Relaxed structures from a DFT study of the aqueous cleavage of the Si-B bond of Si(OH)3-BH3⁻ (a cluster model of boron-doped silicon) by OH⁻; 3 further explicit waters

They can include metastable forms and fragments. Learned potentials proposed many of the starting structures.

The reactants' complex (1 B, 13 H, 7 O and 1 Si atoms, charge -2, singlet), relaxed in B3LYP-D4 in a continuum of water:
22
pbc="F F F"
O -0.123 -0.284 0.712
Si -0.295 0.915 -0.373
O 1.018 1.992 -0.186
O 0.064 0.12 -1.861
B -1.995 1.946 -0.416
O 2.302 -1.098 1.18
O 2.329 -1.481 -1.615
O -0.575 -2.758 -0.086
O -1.831 -0.215 2.701
H 1.358 -0.743 1.046
H 1.887 1.567 -0.118
H 0.033 0.695 -2.64
H -1.983 2.765 -1.349
H -2.141 2.552 0.657
H -2.943 1.161 -0.573
H 2.824 -0.332 1.461
H 1.534 -0.924 -1.786
H 2.447 -1.401 -0.643
H -0.42 -1.804 0.198
H 0.143 -2.934 -0.711
H -1.175 -0.226 1.931
H -2.457 0.487 2.471

The products' complex (1 B, 13 H, 7 O and 1 Si atoms, charge -2, singlet), relaxed in B3LYP-D4 in a continuum of water:
22
pbc="F F F"
O 1.615 -1.696 -0.525
Si 0.313 -1.848 0.49
O 0.466 -3.439 0.946
O 0.297 -0.797 1.681
B -1.537 1.286 -1.707
O -1.087 -1.815 -0.41
O 1.835 1.306 1.524
O -1.712 0.952 1.712
O 1.783 0.983 -1.211
H 1.758 -0.776 -0.853
H -0.147 -3.751 1.626
H 1.275 0.467 1.627
H -2.215 2.014 -2.442
H -0.646 0.74 -2.373
H -1.029 1.96 -0.802
H -1.399 -0.938 -0.712
H 2.715 1.068 1.852
H -2.271 0.416 -1.214
H -0.978 0.27 1.731
H -1.713 1.243 0.782
H 1.828 1.233 -0.256
H 0.848 1.121 -1.464

An intermediate (1 B, 13 H, 7 O and 1 Si atoms, charge -2, singlet), relaxed in B3LYP-D4 in a continuum of water:
22
pbc="F F F"
O -1.632 0.638 -0.751
Si -0.113 0.868 -1.296
O 0.943 -0.272 -1.135
O -0.38 1.543 -2.771
B 1.251 2.836 -0.447
O 1.691 -0.802 1.473
O -2.085 -0.547 1.558
O -0.412 -2.424 1.814
O -0.064 -2.82 -0.809
H -1.78 0.168 0.127
H -0.218 -2.791 0.178
H 1.491 -0.564 0.535
H 1.837 2.645 0.604
H 0.204 2.067 -0.258
H 0.701 3.918 -0.565
H 0.954 -1.438 1.701
H -1.437 -1.355 1.708
H -2.975 -0.928 1.542
H -0.548 -3.061 2.529
H 1.88 2.491 -1.43
H 0.294 -1.919 -1
H 0.4 1.747 -3.308

An intermediate (1 B, 13 H, 7 O and 1 Si atoms, charge -2, singlet), relaxed in B3LYP-D4 in a continuum of water:
22
pbc="F F F"
O 1.916 -1.11 0.169
Si 0.482 -0.626 0.827
O -0.037 0.781 0.311
O 0.353 -1.056 2.336
B -0.964 -2.058 -0.987
O -1.314 0.42 3.806
O -1.612 2.326 1.711
O 2.492 -0.12 -2.332
O 0.561 1.755 -2.009
H 2.127 -0.783 -0.74
H 0.293 1.373 -1.104
H -0.688 -0.156 3.274
H -0.33 -1.411 -1.803
H -2.157 -1.781 -0.963
H -0.728 -3.26 -1.029
H -1.501 1.16 3.191
H -1.108 3.134 1.886
H -0.991 1.743 1.165
H 2.217 -0.758 -3.008
H 1.785 0.579 -2.336
H -0.206 1.612 -2.584
H -0.588 -1.763 0.219
